Relaxed structures: P4/nmm SnO(001) on R-3m B6O(01-12)

2 cells of SnO(001) on 1 of B6O(01-12), with [1-10] along [01-1-1]; the film is strained by +0.1% and −4.5% in the plane and +1.8% along its normal. The learned potential PET-MAD placed the film on the substrate, for up to three pairs of terminations. DFT then relaxed up to 6 Å on each side of the interface, with the rest of the substrate held and the rest of the film rigid, and the same atoms of each slab alone.

The interface (60 B, 30 O and 20 Sn atoms), relaxed in r2SCAN+rVV10:
110
Lattice="5.1304 0 0 0 5.3727 0 0 0 56" pbc="T T F"
B 0.871 2.69 7.163
B 2.248 1.88 7.424
B 2.247 3.498 7.429
O 0.12 0.002 7.735
B 0.741 1.202 8.089
B 0.742 4.173 8.089
B 3.31 2.689 8.524
B 4.955 2.688 8.556
B 2.32 1.252 9.025
B 2.316 4.124 9.028
O 2.938 0 9.48
B 0.782 1.81 9.79
B 0.781 3.564 9.792
B 2.293 2.687 10.04
B 3.664 0 10.772
B 0.052 0.896 11.002
B 0.05 4.478 11.004
O 2.999 2.687 11.355
B 3.636 1.412 11.795
B 3.636 3.961 11.795
B 0.977 0 12.233
B 2.665 0 12.266
B 0.006 1.412 12.703
B 0.006 3.961 12.703
O 0.632 2.686 13.152
B 3.597 0.89 13.493
B 3.597 4.483 13.493
B 5.115 0 13.743
B 1.341 2.686 14.462
B 2.858 1.796 14.711
B 2.858 3.576 14.711
O 0.693 0 15.052
B 1.319 1.275 15.501
B 1.319 4.098 15.501
B 3.791 2.686 15.939
B 0.348 2.686 15.972
B 2.819 1.275 16.409
B 2.819 4.098 16.409
O 3.445 0 16.858
B 1.28 1.796 17.2
B 1.28 3.576 17.2
B 2.797 2.686 17.449
B 4.154 0 18.168
B 0.541 0.89 18.417
B 0.541 4.483 18.417
O 3.507 2.686 18.759
B 4.132 1.412 19.208
B 4.132 3.961 19.208
B 1.473 0 19.645
B 3.161 0 19.678
B 0.502 1.412 20.115
B 0.502 3.961 20.115
O 1.127 2.684 20.566
B 4.092 0.89 20.907
B 4.094 4.482 20.901
B 0.48 0.003 21.156
B 1.834 2.686 21.874
B 3.355 1.8 22.127
B 3.354 3.573 22.112
O 1.194 0.004 22.462
B 1.825 1.276 22.918
B 1.822 4.101 22.894
B 0.834 2.687 23.392
B 4.285 2.696 23.35
B 3.364 1.238 23.839
B 3.352 4.152 23.8
O 3.941 0.003 24.248
B 1.811 1.819 24.619
B 1.788 3.587 24.578
B 3.305 2.717 24.824
Sn 1.248 5.362 25.906
Sn 3.819 3.237 26.875
O 4.773 5.097 27.094
O 2.334 4.541 27.63
O 2.659 1.934 28.085
O 0.024 2.398 28.139
Sn 4.066 0.662 28.861
Sn 1.537 3.293 29.181
Sn 1.529 0.669 31.735
Sn 4.094 3.355 31.735
O 0.247 2.013 32.914
O 2.812 2.01 32.913
O 0.247 4.696 32.913
O 2.812 4.699 32.914
Sn 4.096 0.669 34.093
Sn 1.531 3.356 34.093
Sn 1.529 0.669 36.592
Sn 4.094 3.355 36.592
O 0.247 2.013 37.771
O 2.812 2.01 37.77
O 0.247 4.696 37.77
O 2.812 4.699 37.771
Sn 4.096 0.669 38.949
Sn 1.531 3.356 38.949
Sn 1.529 0.669 41.449
Sn 4.094 3.355 41.449
O 0.247 2.013 42.627
O 2.812 2.01 42.627
O 0.247 4.696 42.627
O 2.812 4.699 42.627
Sn 4.096 0.669 43.806
Sn 1.531 3.356 43.806
Sn 1.53 0.678 46.404
Sn 4.095 3.365 46.404
O 0.246 2.021 47.582
O 2.811 2.021 47.582
O 0.246 4.707 47.582
O 2.812 4.707 47.582
Sn 4.095 0.678 48.773
Sn 1.53 3.365 48.773

The strained slab of P4/nmm SnO(001) alone (20 O and 20 Sn atoms), relaxed in r2SCAN+rVV10:
40
Lattice="5.1304 0 0 0 5.3727 0 0 0 35.84" pbc="T T F"
Sn 1.548 0.576 6.636
Sn 4.113 3.546 6.638
O 4.773 0.051 7.374
O 2.209 4.074 7.377
O 2.214 1.402 8.455
O 4.778 2.726 8.458
Sn 4.105 0.862 9.207
Sn 1.54 3.264 9.21
Sn 1.608 0.717 12.166
Sn 4.173 3.403 12.166
O 0.325 2.061 13.345
O 2.89 2.058 13.344
O 0.325 4.744 13.344
O 2.89 4.747 13.345
Sn 4.175 0.717 14.524
Sn 1.61 3.403 14.524
Sn 1.608 0.717 17.023
Sn 4.173 3.403 17.023
O 0.325 2.061 18.202
O 2.89 2.058 18.201
O 0.325 4.744 18.201
O 2.89 4.747 18.202
Sn 4.175 0.717 19.38
Sn 1.61 3.403 19.38
Sn 1.608 0.717 21.88
Sn 4.173 3.403 21.88
O 0.325 2.061 23.058
O 2.89 2.058 23.058
O 0.325 4.744 23.058
O 2.89 4.747 23.058
Sn 4.175 0.717 24.237
Sn 1.61 3.403 24.237
Sn 1.608 0.726 26.835
Sn 4.174 3.412 26.835
O 0.325 2.069 28.013
O 2.889 2.069 28.013
O 0.324 4.755 28.013
O 2.89 4.755 28.013
Sn 4.174 0.726 29.204
Sn 1.609 3.413 29.204
